Relaxed point defects in CdInAsS (R3m)

Each is one defect in a periodic cell, named by the atoms that it adds and removes. Nearby atoms may have rearranged, and its site needn't be the most stable one. Unless it was free, the lattice is the bulk crystal's, which may come from another functional.

One In vacancy (As16Cd16In15S16), relaxed in r2SCAN+rVV10:
63
Lattice="8.4642 -4.8868 -6.8759 0 9.7736 -6.8759 8.4642 4.8868 6.8759" pbc="T T T"
Cd 8.464 4.887 -13.744
As 8.464 2.435 -9.484
As 6.341 6.113 -9.484
As 10.588 6.113 -9.484
Cd 6.331 -1.19 -6.86
Cd 10.597 -1.19 -6.86
Cd 4.242 2.449 -6.859
Cd 12.686 2.449 -6.859
Cd 2.135 6.078 -6.86
Cd 14.793 6.078 -6.86
Cd 4.268 9.772 -6.86
Cd 8.464 9.762 -6.859
Cd 12.66 9.772 -6.86
Cd 8.464 2.595 -6.845
Cd 6.48 6.032 -6.845
Cd 10.449 6.032 -6.845
S 8.464 -2.43 -6.032
S 6.37 1.247 -6.001
S 10.559 1.247 -6.001
S 4.265 4.893 -6.001
S 12.663 4.893 -6.001
S 2.127 8.545 -6.032
S 6.36 8.52 -6.001
S 10.569 8.52 -6.001
S 14.801 8.545 -6.032
S 8.464 4.887 -5.83
In 8.464 -2.444 -3.501
In 6.414 1.372 -3.467
In 10.514 1.372 -3.467
In 4.396 4.869 -3.467
In 12.533 4.869 -3.467
In 6.446 8.419 -3.467
In 10.483 8.419 -3.467
In 2.115 8.552 -3.501
In 14.813 8.552 -3.501
As 6.725 3.882 -2.679
As 10.204 3.882 -2.679
As 8.464 6.895 -2.679
As 4.281 0.045 -2.61
As 8.464 0.012 -2.605
As 12.647 0.045 -2.61
As 2.18 3.685 -2.61
As 14.748 3.685 -2.61
As 4.242 7.324 -2.605
As 12.686 7.324 -2.605
As 6.363 10.93 -2.61
As 10.566 10.93 -2.61
Cd 6.387 3.688 -0.077
Cd 10.541 3.688 -0.077
Cd 8.464 7.285 -0.077
S 4.266 2.463 0.848
S 12.662 2.463 0.848
S 8.464 9.734 0.848
S 8.464 2.432 0.884
S 6.338 6.114 0.884
S 10.59 6.114 0.884
In 4.241 2.448 3.385
In 8.464 2.423 3.406
In 12.688 2.448 3.385
In 6.33 6.119 3.406
In 10.598 6.119 3.406
In 8.464 9.764 3.385
As 8.464 4.887 4.267
